Relaxed structures: Pm-3m ScPt(110) on P42/mnm SnO2(100)

1 cell of ScPt(110) on 1 of SnO2(100), with [001] along [001]; the film is strained by +2.4% and −2.4% in the plane and +0.5% along its normal. The learned potential PET-MAD placed the film on the substrate, for up to three pairs of terminations. DFT then relaxed up to 6 Å on each side of the interface, with the rest of the substrate held and the rest of the film rigid, and the same atoms of each slab alone.

The interface (16 O, 5 Pt, 5 Sc and 8 Sn atoms), relaxed in r2SCAN+rVV10:
34
Lattice="3.2048 0 0 0 4.7519 0 0 0 43.2" pbc="T T F"
O 3.204 1.725 6.604
Sn 1.601 2.321 7.638
O 0 3.425 8.497
O 1.601 0.973 9.155
Sn 3.203 0.005 10.04
O 1.601 3.822 10.948
O 0 1.451 11.499
Sn 1.602 2.376 12.412
O 0 3.3 13.335
O 1.602 0.923 13.864
Sn 0 0 14.788
O 1.602 3.828 15.711
O 0 1.452 16.24
Sn 1.602 2.376 17.164
O 0 3.3 18.087
O 1.602 0.923 18.616
Sn 0 0 19.54
O 1.602 3.834 20.472
O 0 1.443 21.005
Sn 1.602 2.379 21.91
O 0 3.287 22.862
O 1.602 0.935 23.396
Sn 0 0.027 24.33
O 1.604 2.36 26.232
Sc 0.002 3.212 27.046
Pt 1.605 0.748 27.625
Pt 1.605 3.485 29.619
Sc 0.002 1.09 29.679
Pt 1.605 1.151 31.956
Sc 0.003 3.527 31.956
Sc 0.002 1.136 34.258
Pt 1.603 3.51 34.312
Pt 1.604 1.133 36.372
Sc 0.006 3.513 36.588

The strained slab of Pm-3m ScPt(110) alone (5 Pt and 5 Sc atoms), relaxed in r2SCAN+rVV10:
10
Lattice="3.2048 0 0 0 4.7519 0 0 0 22.4" pbc="T T F"
Sc 0.004 3.54 6.534
Pt 1.605 1.163 6.764
Pt 1.605 3.539 8.823
Sc 0.003 1.165 8.886
Pt 1.606 1.172 11.2
Sc 0.003 3.548 11.2
Sc 0.003 1.157 13.502
Pt 1.604 3.532 13.556
Pt 1.605 1.155 15.616
Sc 0.007 3.534 15.831
